Relaxed surfaces of CaZr4O9 (C2/m)

Miller indices refer to the conventional cell with roughly a = 33.3 Å, b = 3.5 Å, c = 6.2 Å, beta = 92.0°. A slab's termination, or an adsorbate's site, needn't be the most stable one. Unless it was free, the lattice is the bulk crystal's, which may come from another functional.

A (711) slab (10 Ca, 90 O and 40 Zr atoms), relaxed in r2SCAN with the first 52 atoms held:
140
Lattice="7.0484 0 0 -1.6259 19.6303 0 0 0 27.9376" pbc="T T F"
O 3.875 8.703 11.674
O 5.789 3.291 11.764
Zr 0.781 15.764 11.881
O -0.738 17.274 11.855
O 5.742 14.675 12.133
Zr 4.223 16.191 12.111
Zr 2.253 7.49 12.16
O 0.744 9.086 12.198
O 2.167 0.955 12.537
O 0.191 6.511 12.502
Zr 5.786 7.965 12.483
O 2.714 14.908 12.626
O 2.188 12.107 12.798
O 6.336 0.874 12.922
O 4.361 6.43 12.887
Zr -0.884 19.05 12.941
O 4.158 17.929 13.226
Zr 0.679 10.824 13.313
O -0.84 12.34 13.291
Zr 2.649 19.525 13.264
Zr 4.121 11.251 13.543
O 5.64 9.741 13.569
O 0.739 4.093 13.66
O 1.027 18.312 13.75
O 0.57 15.391 13.888
Ca 2.408 2.853 13.969
Ca 5.933 2.853 13.969
O 2.621 9.946 14.049
O 2.164 7.025 14.187
O 4.078 1.613 14.278
Zr -0.931 14.086 14.395
O 4.6 15.596 14.369
O 4.031 12.997 14.647
Zr 2.511 14.514 14.624
Zr 0.542 5.812 14.673
O 6.081 7.409 14.711
O 5.529 4.833 15.015
Zr 4.075 6.287 14.996
O 1.003 13.23 15.14
O -1.17 18.907 15.051
O 0.477 10.429 15.311
O 2.65 4.752 15.4
O 2.999 18.826 15.436
Zr 4.453 17.372 15.455
O 2.447 16.251 15.74
Zr 6.017 9.146 15.827
O 4.497 10.662 15.805
Zr 0.938 17.847 15.778
O 3.929 8.064 16.082
Zr 2.41 9.573 16.056
O 6.076 2.416 16.173
O -0.684 16.635 16.264
O 2.417 4.233 7.371
O 5.961 2.889 7.553
O -1.204 15.426 7.771
Zr 0.787 3.3 8.22
Zr 4.054 3.257 8.161
O 2.582 16.02 8.234
O 2.388 1.862 8.336
O 4.055 7.887 8.397
Ca 5.902 6.689 8.634
O 2.257 13.442 8.595
Zr 0.552 14.601 8.708
Zr 4.19 14.722 8.685
Ca 2.484 6.253 8.804
O 4.284 18.589 8.864
O 4.45 5.019 9.014
O 0.423 5.071 9.046
O 5.896 10.128 9.061
O -1.012 13.332 9.099
O 0.886 18.841 9.279
Zr 2.616 17.616 9.412
Zr 4.158 9.305 9.702
O 2.444 10.642 9.671
Zr -1.045 17.855 9.682
O 0.399 16.316 9.774
O 4.134 2.421 10.044
O 1.739 8.058 9.966
Zr 0.51 9.633 10.091
O 4.528 16.355 10.052
O 0.748 2.477 10.173
Zr 2.476 1.023 10.252
O 6 8.027 10.449
O 3.953 13.803 10.484
Zr 2.43 12.429 10.677
O 0.876 13.997 10.793
O -1.14 19.596 10.766
Zr 5.97 1.537 10.924
O 2.442 5.75 11.142
O 0.345 11.429 11.109
Zr 5.85 12.901 11.068
O 4.356 0.186 11.169
Ca 4.368 4.839 11.21
O 2.38 17.042 11.345
Ca 0.585 4.598 11.355
O 4.358 11.509 11.469
O 5.881 13.828 16.469
Ca 4.232 1.109 16.582
O 0.811 8.295 16.593
Ca 0.448 0.868 16.728
O 0.461 5.521 16.768
O 2.846 13.908 16.829
O 0.749 19.587 16.795
Zr 4.389 12.436 16.87
Zr 5.895 4.17 17.014
O 2.315 11.341 17.145
O 4.331 5.742 17.172
Zr 0.761 12.908 17.26
O -0.762 11.534 17.453
O 4.24 17.31 17.489
Zr 2.34 4.683 17.686
O 4.068 3.23 17.765
Zr 2.681 15.704 17.846
O 0.682 3.286 17.894
O 5.711 8.982 17.886
O 1.452 17.279 17.972
O 2.792 9.022 18.164
Zr -0.967 16.032 18.236
Zr 4.236 7.482 18.255
O 0.747 14.695 18.267
Zr 0.575 7.721 18.525
O 2.305 6.496 18.659
O 4.203 12.005 18.838
O 4.394 0.636 18.892
O 0.367 0.688 18.924
O 4.343 15.209 18.876
O 5.955 6.748 19.073
Ca 0.707 19.085 19.134
Zr 2.639 10.737 19.229
Zr 6.05 10.615 19.253
O 0.934 11.895 19.343
Ca 4.337 18.648 19.303
O -0.865 17.45 19.54
O 2.429 3.845 19.601
Zr 4.03 2.407 19.717
O 0.609 9.317 19.704
Zr 0.763 2.45 19.777
O 4.395 9.911 20.167
O 5.904 2.818 20.384
O 2.399 1.474 20.567

A (311) slab (8 Ca, 72 O and 32 Zr atoms), relaxed in r2SCAN with the first 50 atoms held:
112
Lattice="7.0484 0 0 2.0003 17.0337 0 0 0 25.755" pbc="T T F"
O 1.963 11.352 10.622
O 3.877 1.127 10.794
O 7.583 14.683 10.768
O 2.293 4.558 10.878
O 7.732 7.987 10.948
O 6.132 11.389 11.014
Zr 7.386 16.624 11.229
Zr 3.812 3.116 11.347
Zr 1.871 0.139 11.397
Zr 7.254 3.592 11.44
Zr 2.202 6.553 11.418
Ca 2.204 13.589 11.429
Ca 5.729 13.589 11.429
Zr 5.644 7.029 11.511
Zr 7.586 10.005 11.461
Zr 4.071 10.554 11.629
O 5.325 15.79 11.845
O 1.724 2.157 11.911
O 7.164 5.586 11.98
O 5.58 9.018 12.064
O 3.874 12.496 12.09
O 2.446 15.826 12.237
O 5.754 2.495 12.31
O 4.136 5.954 12.382
O 2.449 9.539 12.452
O 7.297 16.778 13.304
O 3.61 3.329 13.373
O 1.992 6.788 13.445
O 7.3 10.491 13.518
O 2.166 0.266 13.691
O 5.872 13.822 13.665
O 0.582 3.697 13.775
O 6.021 7.126 13.844
O 4.421 10.528 13.91
Zr 5.675 15.763 14.126
Zr 2.101 2.255 14.244
Zr 5.543 2.731 14.337
Zr 7.54 5.692 14.315
Ca 4.017 12.728 14.326
Ca 7.542 12.728 14.326
Zr 2.16 16.312 14.294
Zr 3.933 6.167 14.408
Zr 5.875 9.144 14.358
Zr 2.36 9.693 14.526
O 3.614 14.929 14.742
O 7.062 1.296 14.807
O 5.453 4.725 14.877
O 3.869 8.157 14.961
O 2.163 11.634 14.987
O 7.783 14.965 15.133
O 1.894 1.177 7.434
O 7.32 4.754 7.496
O 5.662 8.23 7.594
O 3.738 11.931 7.735
Ca 3.872 14.174 7.769
O 2.199 15.559 7.75
O 5.631 1.954 7.903
O 4 5.386 7.96
O 2.323 8.808 8.048
O 7.689 12.085 8.108
Zr 0.245 0.428 8.375
Zr 5.725 3.913 8.426
Zr 4.084 7.354 8.502
Ca 7.412 14.455 8.51
Zr 3.577 1.041 8.599
Zr 1.958 4.504 8.613
Zr 2.274 10.806 8.6
Zr 7.371 7.925 8.686
Zr 5.756 11.456 8.867
O 6.946 16.599 8.881
O 3.415 3.026 9.054
O 1.8 6.445 9.136
O 5.453 13.421 9.126
O 7.214 9.851 9.271
O 4.096 16.735 9.423
O 0.507 3.259 9.462
O 5.924 6.693 9.526
O 4.189 10.266 9.614
O 6.969 0.596 10.405
O 5.374 4.124 10.437
O 3.757 7.588 10.509
O 3.989 1.696 15.246
O 2.372 5.16 15.318
O 7.825 8.687 15.35
O 5.557 16.051 16.141
O 1.822 2.591 16.229
O 7.239 6.024 16.293
O 5.65 9.582 16.332
O 2.532 16.466 16.484
O 5.945 2.839 16.619
O 4.293 12.896 16.63
O 4.331 6.258 16.701
O 2.8 9.718 16.874
Zr 3.99 14.862 16.888
Zr 0.375 1.358 17.069
Zr 5.788 4.779 17.142
Zr 4.169 8.242 17.156
Ca 2.334 11.863 17.245
Zr 7.472 15.511 17.155
Zr 3.662 1.929 17.253
Zr 2.021 5.37 17.329
Zr 7.501 8.856 17.381
O 2.057 14.232 17.648
O 5.422 0.475 17.707
O 3.746 3.898 17.795
O 2.115 7.33 17.852
O 7.547 10.758 18.005
Ca 5.874 12.143 17.986
O 6.009 14.386 18.02
O 2.084 1.053 18.161
O 7.474 4.529 18.259
O 5.852 8.107 18.321

A (201) slab (4 Ca, 36 O and 16 Zr atoms), relaxed in r2SCAN with the first 19 atoms held:
56
Lattice="3.4728 0 0 1.7364 17.6809 0 0 0 26.7683" pbc="T T F"
O 1.736 17.02 11.414
Zr 1.736 11.315 11.701
O 3.473 3.177 11.942
Zr 1.736 15.085 12.138
O 3.473 6.793 12.217
Zr 3.473 1.25 12.498
O 3.473 10.857 12.694
O 3.473 14.652 13.13
O 1.736 8.508 13.174
Ca 3.473 4.707 13.384
O 1.736 0.906 13.594
O 1.736 12.443 13.638
O 1.736 16.238 14.075
Zr 3.473 8.164 14.27
O 3.473 2.621 14.551
Zr 3.473 12.01 14.631
O 3.473 6.237 14.826
Zr 3.473 15.78 15.067
O 3.473 10.075 15.354
O 1.736 5.889 7.628
Ca 3.473 1.935 7.694
O 1.736 9.766 8.013
O 1.736 13.637 8.414
Zr 3.473 5.775 8.664
O 3.473 0.018 8.773
O 3.473 3.661 8.845
Zr 3.473 9.637 9.019
Zr 3.473 13.445 9.419
O 3.473 7.67 9.634
O 3.473 11.487 10.012
Zr 3.473 17.256 9.956
O 1.736 5.658 10.252
Ca 1.736 3.476 10.448
O 3.473 15.277 10.43
O 1.736 9.485 10.634
O 1.736 1.27 10.914
O 1.736 13.286 11.03
Zr 1.736 7.491 11.276
Zr 1.736 1.957 15.596
O 3.473 13.829 15.674
O 1.736 8.16 15.776
O 3.473 17.591 16.098
O 1.736 11.859 16.275
O 1.736 3.722 16.548
Ca 1.736 6.033 16.564
O 1.736 15.602 16.688
Zr 1.736 9.832 16.907
O 3.473 1.689 17.076
Zr 1.736 13.623 17.334
Zr 1.736 17.419 17.737
O 3.473 5.511 17.894
O 3.473 9.69 17.917
Zr 3.473 3.606 18.195
O 3.473 13.519 18.314
O 3.473 17.284 18.721
O 1.736 3.284 19.179

A (20-1) slab (8 Ca, 72 O and 32 Zr atoms), relaxed in r2SCAN with the first 46 atoms held:
112
Lattice="6.9457 0 0 1.7364 17.2235 0 0 0 26.6489" pbc="T T F"
Zr 3.473 13.679 11.36
Zr 6.946 13.679 11.36
Zr 3.473 6.634 11.494
Zr 6.946 6.634 11.494
Ca 0 0 11.566
Ca 3.473 0 11.566
Zr 1.736 10.59 11.639
Zr 5.209 10.59 11.639
Zr 1.736 3.545 11.773
Zr 5.209 3.545 11.773
O 3.473 2.339 12.059
O 6.946 2.339 12.059
O 3.473 9.61 12.101
O 6.946 9.61 12.101
O 1.736 12.523 12.366
O 5.209 12.523 12.366
O 1.736 5.464 12.595
O 5.209 5.464 12.595
O 3.473 14.283 13.324
O 6.946 14.283 13.324
O 3.473 7.261 13.547
O 6.946 7.261 13.547
O 3.473 0.204 13.659
O 6.946 0.204 13.659
O 1.736 3.002 13.908
O 5.209 3.002 13.908
O 1.736 10.184 13.856
O 5.209 10.184 13.856
Zr 3.473 9.186 14.303
Zr 6.946 9.186 14.303
Zr 1.736 13.25 14.44
Zr 5.209 13.25 14.44
Zr 3.473 2.021 14.508
Zr 6.946 2.021 14.508
Ca 3.473 16.247 14.474
Ca 6.946 16.247 14.474
Zr 1.736 6.085 14.644
Zr 5.209 6.085 14.644
O 3.473 12.269 15.039
O 6.946 12.269 15.039
O 3.473 5.087 15.091
O 6.946 5.087 15.091
O 1.736 15.067 15.288
O 5.209 15.067 15.288
O 1.736 8.01 15.4
O 5.209 8.01 15.4
O 3.472 16.038 7.531
O 3.473 2.712 7.612
O 6.946 2.711 7.611
O 1.742 11.685 7.813
O 5.204 11.686 7.812
O 3.473 8.978 7.901
O 6.946 8.952 7.863
Ca 1.737 1.428 8.177
O 1.736 5.305 8.182
O 5.21 5.3 8.193
O 6.945 14.954 8.168
Ca 5.209 1.513 8.271
Zr 3.473 10.909 8.504
Zr 6.945 10.882 8.458
Zr 3.466 4.317 8.711
Zr 6.953 4.315 8.711
Zr 1.892 15.425 8.663
Zr 5.052 15.425 8.663
Zr 1.736 7.926 8.92
Zr 5.21 7.921 8.919
O 3.514 0.015 9.333
O 6.902 0.015 9.333
O 3.471 6.925 9.385
O 6.947 6.928 9.39
O 3.472 14.251 9.353
O 1.71 9.861 9.695
O 5.236 9.86 9.694
O 1.736 3.026 9.803
O 5.21 3.053 9.81
O 6.946 11.877 10.425
O 3.473 11.78 10.532
O 3.47 4.708 10.871
O 6.949 4.709 10.871
O 1.599 14.916 10.893
O 5.347 14.916 10.892
O 1.738 7.636 11.044
O 5.208 7.635 11.042
O 1.736 0.979 15.634
O 5.209 0.972 15.64
O 3.473 9.822 16.237
O 6.946 9.902 16.271
O 3.476 2.735 16.485
O 6.943 2.735 16.485
O 1.885 12.924 16.791
O 5.06 12.924 16.791
O 1.736 5.699 16.872
O 5.21 5.699 16.873
Zr 3.473 11.609 17.045
Zr 3.473 4.6 17.204
Zr 6.946 4.599 17.205
Zr 6.946 11.947 17.2
Zr 1.701 8.769 17.414
Zr 5.245 8.769 17.414
Zr 1.736 1.605 17.537
Zr 5.209 1.606 17.541
Ca 1.646 15.012 17.517
Ca 5.3 15.013 17.517
O 3.47 0.534 18.07
O 6.949 0.534 18.07
O 3.473 8.061 18.117
O 1.736 10.729 18.068
O 5.21 10.73 18.068
O 1.736 3.53 18.249
O 6.946 7.997 18.155
O 6.946 13.897 18.221
O 5.209 3.529 18.252

A (511) slab (8 Ca, 72 O and 32 Zr atoms), relaxed in r2SCAN with the first 45 atoms held:
112
Lattice="7.0484 0 0 -3.337 18.1278 0 0 0 26.783" pbc="T T F"
O 2.158 4.323 11.283
Ca -1.218 8.937 11.386
Ca 2.306 8.937 11.386
O 2.455 13.551 11.49
O 6.075 4.776 11.748
Zr 3.964 11.965 11.674
O 3.899 16.626 11.666
O 0.452 7.752 11.864
Zr 0.449 12.48 11.928
O 1.903 11.043 12.148
O 0.871 16.925 12.122
O 5.618 1.901 12.29
Zr 2.391 15.427 12.354
O -0.977 11.016 12.541
Zr -1.216 15.881 12.522
O 2.599 2.171 12.738
O 0.302 14.39 12.757
Zr 4.118 0.68 12.973
O 3.878 5.545 12.954
Zr 0.511 1.135 13.141
O 4.332 14.66 13.205
O 0.999 5.518 13.346
O -1.306 17.764 13.373
Zr 2.453 4.081 13.567
O 2.45 8.809 13.631
O 3.875 11.786 13.746
Zr 5.986 4.596 13.821
O 2.714 18.063 13.829
O 0.447 3.01 14.005
Ca 0.595 7.624 14.108
Ca 4.119 7.624 14.108
O 0.744 12.238 14.212
Zr 2.253 10.652 14.396
O 2.188 15.313 14.388
O 4.364 3.463 14.47
O 5.789 6.439 14.586
Zr -1.262 11.167 14.65
O -0.84 15.612 14.844
O 0.191 9.73 14.87
O 3.907 0.588 15.012
Zr 0.679 14.114 15.076
Zr 4.121 14.568 15.244
O 4.361 9.703 15.263
O 0.888 0.858 15.46
O -1.409 13.077 15.479
O 4.18 8.148 7.447
O 0.644 6.821 7.849
O -1.225 11.901 7.948
O 0.511 14.378 8.292
Zr -1.268 7.282 8.381
Zr 2.536 7.312 8.402
Ca 0.552 10.666 8.507
Ca 4.223 10.323 8.589
O 4.126 5.873 8.666
O 4.151 14.929 8.775
O -1.203 17.722 8.878
O 2.176 9.162 8.988
Zr -1.193 13.511 9.007
O -0.905 9.103 9.137
Zr 2.202 13.889 9.33
O 5.886 0.096 9.368
O 3.46 12.324 9.37
O 0.505 2.947 9.514
Zr -2.82 16.778 9.651
O 0.671 12.422 9.899
Zr 0.508 17.209 9.887
O 4.283 3.321 10.03
O 2.023 15.756 10.144
Zr 5.969 1.936 10.248
O 5.788 6.705 10.34
O 2.515 6.749 10.436
Zr 2.231 2.435 10.5
O -0.955 15.856 10.515
O 3.693 0.9 10.732
Zr 4.201 5.261 10.663
O 4.109 10.128 10.93
O -1.505 13.106 11.034
O 0.768 1.104 11.139
Zr 0.654 5.91 11.273
O 2.216 4.342 15.588
Zr -0.942 17.484 15.674
O 2.533 13.364 15.946
Zr 2.46 18.038 15.989
O -0.597 4.307 16.09
O -3.023 16.455 16.091
Zr 0.731 2.778 16.18
O 0.82 7.436 16.363
O 0.962 16.68 16.393
Zr 4.115 3.321 16.505
O 2.146 10.662 16.471
O 5.761 1.847 16.699
O -0.918 10.954 16.802
Ca -1.113 6.332 16.862
Zr 0.585 9.322 16.963
O 0.377 14.196 17.138
O 2.429 2.508 17.274
Zr 4.103 9.821 17.327
Ca 2.378 6.251 17.403
O -2.552 14.248 17.43
O 4.179 5.065 17.455
O -1.311 8.577 17.665
Zr -1.078 12.751 17.713
O -1.137 17.325 17.681
O 2.66 8.534 17.874
Zr 2.339 12.982 17.931
Zr -2.692 16.111 18.238
O 2.66 17.277 18.216
O 4.05 11.716 18.265
Zr 0.736 15.972 18.287
O 0.651 12.133 18.621
O 2.333 14.737 18.887
O -0.931 15.425 19.281

A (112) slab (10 Ca, 90 O and 40 Zr atoms), relaxed in r2SCAN with the first 56 atoms held:
140
Lattice="9.2662 0 0 0.8708 16.4094 0 0 0 27.4934" pbc="T T F"
Zr 9.675 12.267 11.499
O 7.498 11.481 11.58
O 1.64 1.653 11.837
O 5.749 8.585 11.935
O 8.584 2.865 11.952
O 3.468 9.678 12.085
O 6.85 0.082 12.335
O 4.481 1.449 12.413
Zr 6.7 2.081 12.365
Zr 8.772 5.985 12.478
O 1.744 6.756 12.466
Ca 5.659 15.607 12.537
O 8.703 8.048 12.607
Zr 1.675 8.819 12.595
Zr 3.747 12.723 12.708
O 5.966 13.355 12.661
O 3.598 14.722 12.738
O 6.98 5.126 12.989
O 4.698 6.219 13.138
O 1.863 11.939 13.122
O 8.807 13.151 13.237
O 2.949 3.323 13.494
Zr 0.772 2.537 13.574
Zr 2.9 5.383 13.644
O 0.661 4.619 13.656
Zr 4.944 9.192 13.716
O 7.183 9.955 13.705
Ca 8.991 15.492 13.68
Zr 7.072 12.038 13.787
O 4.895 11.251 13.867
O 8.303 1.424 14.124
O 5.981 2.636 14.239
O 3.146 8.356 14.222
O 0.864 9.449 14.372
O 5.118 16.262 14.622
O 1.878 1.219 14.7
Zr 4.097 1.852 14.653
Zr 6.169 5.756 14.766
O 8.407 6.527 14.754
Ca 3.056 15.377 14.824
O 6.1 7.818 14.894
Zr 8.338 8.59 14.882
O 3.363 13.126 14.948
Zr 1.144 12.494 14.995
O 0.994 14.493 15.025
O 4.377 4.897 15.276
O 2.095 5.99 15.426
O 8.526 11.71 15.409
O 6.204 12.921 15.524
O 0.346 3.094 15.781
Zr 7.435 2.307 15.861
O 7.324 4.39 15.943
Zr 0.297 5.154 15.932
Zr 2.341 8.962 16.004
O 4.58 9.726 15.992
Ca 6.387 15.263 15.968
O 9.258 9.731 7.59
O 7.625 6.961 7.766
Zr 7.611 8.809 8.175
Ca 5.125 14.812 8.207
O 1.044 6.199 8.64
O 5.479 12.755 8.721
O 3.177 14.268 8.755
O 8.254 3.601 8.876
O 3.243 10.239 8.994
Zr 8.375 5.609 9.14
Zr 1.149 9.807 9.235
Zr 6.101 3.097 9.32
O 6.049 5.071 9.251
O 4.384 2.139 9.393
O 1.158 11.765 9.441
Zr 3.229 12.406 9.432
O 6.218 9.485 9.559
O 1.873 3.063 9.711
O 8.671 8.669 9.825
O 0.155 0.271 9.884
O 7.109 1.65 10.229
Zr 0.161 2.237 10.192
O 4.269 7.018 10.169
O 5.987 14.983 10.227
Ca 8.216 15.853 10.191
Zr 2.142 6.213 10.255
Zr 4.291 9.01 10.334
O 2.081 8.307 10.393
Zr 6.421 13.003 10.493
O 8.433 13.599 10.47
Ca 2.679 15.492 10.67
O 0.38 5.256 10.841
O 7.427 6.479 10.854
O 4.537 11.969 10.96
Zr 3.338 2.74 11.102
O 2.277 13.25 11.087
Zr 5.562 5.685 11.235
O 5.614 3.577 11.281
O 3.32 4.832 11.32
Zr 7.577 9.373 11.43
O 9.784 10.205 11.451
Zr 4.458 11.837 15.98
O 2.314 11.037 16.129
O 5.65 1.209 16.414
O 3.386 2.593 16.512
O 0.439 8.137 16.488
O 7.469 9.429 16.546
O 8.393 0.775 16.949
Zr 1.632 1.672 16.987
Zr 3.583 5.558 16.988
O 5.783 6.268 16.978
O 3.612 7.574 17.133
Zr 5.725 8.319 17.063
Zr 7.8 12.173 17.213
O 9.906 12.816 17.221
O 2.641 16.087 17.172
Ca 9.881 15.012 17.279
O 8.542 5.931 17.571
O 3.483 12.822 17.623
O 7.577 14.154 17.651
O 1.724 5.045 17.82
O 7.048 2.862 17.93
O 5.861 11.642 17.952
Zr 4.853 2.121 18.098
Zr 6.796 4.847 18.098
O 1.776 9.494 18.108
Zr 8.814 8.841 18.21
O 4.774 4.242 18.312
Zr 1.717 11.412 18.253
O 8.845 10.906 18.569
O 0.641 2.224 18.71
O 6.855 8.276 18.679
O 3.237 1.293 18.771
Zr 8.172 1.29 18.881
Zr 0.341 5.663 19.213
Zr 4.553 12.546 19.213
O 6.105 0.909 19.326
Ca 3.216 15.861 19.308
O 9.508 15.859 19.46
O 9.578 7.522 19.602
Ca 7.184 15.168 19.618
O 7.908 4.816 19.785
O 4.977 14.379 19.781
O 2.889 11.745 19.9

A (111) slab (8 Ca, 72 O and 32 Zr atoms), relaxed in r2SCAN with the first 40 atoms held:
112
Lattice="7.0484 0 0 0.2892 16.43 0 0 0 27.0751" pbc="T T F"
O 5.585 14.796 11.378
O 4.004 6.77 11.584
O 1.67 2.796 11.817
Zr 3.914 8.828 11.764
Zr 0.307 9.313 11.772
O 0.243 11.368 11.965
O 5.588 3.377 12.107
Zr 5.523 5.433 12.3
Zr 1.917 5.917 12.308
O 4.16 11.95 12.255
O 1.827 7.976 12.487
O 0.535 16.379 12.694
Zr 0.049 1.942 12.805
O 5.847 8.409 12.819
Zr 3.582 2.512 12.874
O 3.435 4.588 13.024
O 1.963 13.075 13.137
O 0.416 4.991 13.357
O 6.132 13.18 13.516
Ca 2.204 15.419 13.538
Ca 5.729 15.419 13.538
O 5.036 1.229 13.559
O 3.703 9.417 13.718
O 2.156 1.333 13.938
O 0.684 9.82 14.051
Zr 0.537 11.897 14.201
O 5.321 6 14.257
Zr 4.071 12.467 14.27
O 3.874 14.459 14.381
O 2.293 6.433 14.588
O 7.008 2.459 14.82
Zr 2.202 8.491 14.767
Zr 5.644 8.976 14.775
O 5.58 11.031 14.969
O 3.877 3.04 15.11
Zr 3.812 5.096 15.304
Zr 0.206 5.581 15.311
O 2.449 11.613 15.258
O 7.164 7.639 15.491
O 5.872 16.042 15.697
Ca 2.081 15.854 7.263
O 2.746 13.652 7.469
O 0.365 9.727 7.704
O 0.296 14.906 7.9
O 4.092 10.294 7.991
O 1.918 6.401 8.262
Zr 3.915 12.293 8.379
O 5.738 7.036 8.501
Zr 0.699 13.137 8.497
Zr 5.798 9.017 8.73
Zr 2.052 9.495 8.841
O 5.218 0.833 8.891
O 3.407 3.195 8.887
O 5.91 12.431 8.938
O 0.265 3.688 8.971
O 2.037 11.582 9.043
O 1.878 0.504 9.136
Zr 0.288 5.701 9.286
Zr 3.642 6.149 9.395
O 3.54 8.224 9.542
Zr 1.804 2.513 9.822
Zr 5.248 2.633 9.794
O 0.578 8.582 9.898
O 5.18 4.918 10
Ca 4.101 16.091 10.017
Ca 7.225 16.056 10.106
O 3.759 13.206 10.174
O 2.16 5.181 10.44
O 0.883 13.596 10.421
O 5.466 9.734 10.642
O 6.869 1.692 10.693
O 3.794 1.627 11.04
O 2.391 10.131 11.042
O 7.076 6.288 11.235
Zr 2.28 12.195 11.311
Zr 5.747 12.883 11.319
Zr 5.387 1.53 15.666
O 4.063 8.068 15.78
Zr 1.818 2.244 15.86
O 1.745 4.298 16.012
O 0.313 12.564 16.227
O 4.441 12.803 16.382
O 5.708 4.662 16.452
O 1.989 9.244 16.612
Ca 4.071 14.972 16.587
O 3.3 0.899 16.682
O 5.868 9.393 16.937
O 0.151 1.457 17.031
O 3.571 5.893 17.168
Zr 5.766 11.496 17.246
Zr 2.111 11.533 17.279
O 0.622 6.222 17.522
Zr 0.479 8.324 17.72
Ca 7.295 14.305 17.713
Zr 3.852 8.543 17.76
O 2.192 2.854 18.021
O 3.85 10.623 18.102
Zr 2.102 4.901 18.246
O 0.578 10.657 18.211
O 2.201 13.351 18.16
Zr 5.42 5.415 18.365
O 5.492 7.424 18.595
O 5.881 12.97 18.667
Zr 3.365 1.09 18.77
O 2.217 8.009 18.803
O 4.105 15.622 18.82
Zr 0.168 2.173 18.905
O 5.222 1.806 19.077
O 7.12 4.209 19.097
O 3.795 4.822 19.383
Ca 3.967 13.544 19.466
O 1.538 1.026 19.764

A (11-2) slab (10 Ca, 90 O and 40 Zr atoms), relaxed in r2SCAN with the first 56 atoms held:
140
Lattice="9.2662 0 0 -1.7323 16.3409 0 0 0 27.984" pbc="T T F"
Zr 0.037 3.064 11.917
Zr 0.409 13.122 11.931
O 7.084 2.444 12.053
O 0.317 6.166 12.109
O 7.301 7.269 12.104
O 0.52 11.048 12.142
O 7.498 12.354 12.121
O 0.187 1.08 12.168
Zr 7.547 10.294 12.26
Ca 7.391 0.233 12.491
Zr 5.503 6.513 12.722
O 3.264 5.758 12.84
O 3.598 15.726 12.814
O 5.552 4.452 12.861
O 5.749 9.537 12.878
O 3.468 10.64 12.873
O 5.966 14.362 12.929
Zr 3.376 3.685 13.051
Zr 3.747 13.742 13.064
Zr 1.675 9.861 13.499
O -0.459 14.24 13.528
Ca 1.457 0.279 13.639
O -0.563 9.099 13.619
O 1.863 13.024 13.583
O 8.584 3.875 13.695
O 1.744 7.8 13.66
O 1.64 2.66 13.751
Zr -0.494 7.038 13.78
Zr 6.7 3.157 14.214
Zr 7.072 13.215 14.228
O 4.481 2.538 14.35
O 6.98 6.259 14.406
O 4.698 7.363 14.401
O 7.183 11.141 14.439
O 4.895 12.447 14.418
O 6.85 1.173 14.464
Zr 4.944 10.387 14.557
Ca 4.788 0.326 14.788
Zr 2.9 6.606 15.019
O 0.661 5.851 15.137
O 0.994 15.819 15.111
O 2.949 4.545 15.158
O 3.146 9.63 15.175
O 0.864 10.733 15.17
O 3.363 14.455 15.226
Zr 0.772 3.778 15.347
Zr 1.144 13.835 15.361
Zr -0.928 9.954 15.796
O 6.204 14.333 15.825
Ca 8.12 0.372 15.936
O 6.1 9.192 15.916
O -0.74 13.117 15.88
O 8.303 2.753 16.048
O 5.981 3.968 15.992
O 8.407 7.893 15.957
Zr 6.169 7.131 16.077
O 3.549 6.761 7.716
Ca 5.232 15.04 8.241
O 1.728 3.989 8.317
O -0.334 5.617 8.363
Zr 1.864 5.977 8.455
O -0.363 10.181 8.463
Zr 8.776 3.657 8.761
O 3.239 14.597 8.848
O 7.037 2.8 8.94
O 5.983 13.203 8.942
O 7.019 7.532 9.024
Zr 7.138 9.517 9.144
O 4.501 3.539 9.174
O 4.953 8.992 9.155
Zr 4.814 6.995 9.286
O 2.776 0.848 9.782
Zr 2.795 2.826 9.842
O 0.898 7.257 9.819
O 3.029 10.844 9.771
O 0.471 2.332 9.873
Zr 2.97 12.958 9.876
Zr 0.941 10.314 10.03
O 0.959 12.322 9.96
Ca 0.657 0.121 10.144
O 3.071 5.938 10.057
O 5.928 15.614 10.264
Zr 8.252 6.507 10.354
O 5.929 5.661 10.491
Zr 5.953 3.561 10.579
O 8.266 4.435 10.605
O 6.241 10.612 10.61
Ca 2.789 16.179 10.613
O -0.842 9.24 10.727
Zr 6.462 13.669 10.767
O -0.823 14.343 10.789
Zr 4.318 9.832 11.079
O 4.351 7.755 11.349
O 4.451 12.861 11.305
O 2.059 9.055 11.388
O 2.17 14.097 11.363
O 4.227 2.553 11.503
O 1.921 3.795 11.471
Zr 2.13 7.004 11.557
Zr 4.161 3.304 16.447
Zr 4.447 13.319 16.451
O 1.843 2.464 16.638
O 2.057 7.683 16.573
O 4.256 6.298 16.656
O 2.241 12.495 16.749
O 4.544 11.272 16.811
Zr 2.237 10.417 16.894
O 4.439 1.392 17.017
Zr 0.285 6.642 17.229
Ca 2.41 0.344 17.277
O 0.538 4.644 17.319
O 7.393 11.072 17.3
O 7.532 5.974 17.414
O 0.295 9.657 17.51
Zr 7.74 13.958 17.545
O 0.612 14.498 17.519
Zr 7.557 3.9 17.638
O -1.685 15.954 17.723
O 3.399 14.495 17.895
Zr 5.63 9.863 18.006
Zr 3.361 7.355 18.127
O 5.556 7.898 18.116
O 3.476 9.372 18.246
O 3.472 3.908 18.315
O 5.824 13.528 18.398
Zr 1.619 3.214 18.511
O 6.157 3.195 18.68
Zr 1.65 13.243 18.73
O 1.601 6.706 18.841
Zr -0.66 10.866 18.893
O 8.88 2.957 19.031
O 1.492 11.292 18.955
O -0.572 12.892 19.106
Ca 4.827 1.684 19.213
O 2.035 1.443 19.306
Zr 4.468 14.551 19.513
Ca 8.862 0.876 19.552
O 6.908 10.084 19.588
O 6.634 0.079 19.822
O 2.811 13.782 20.305
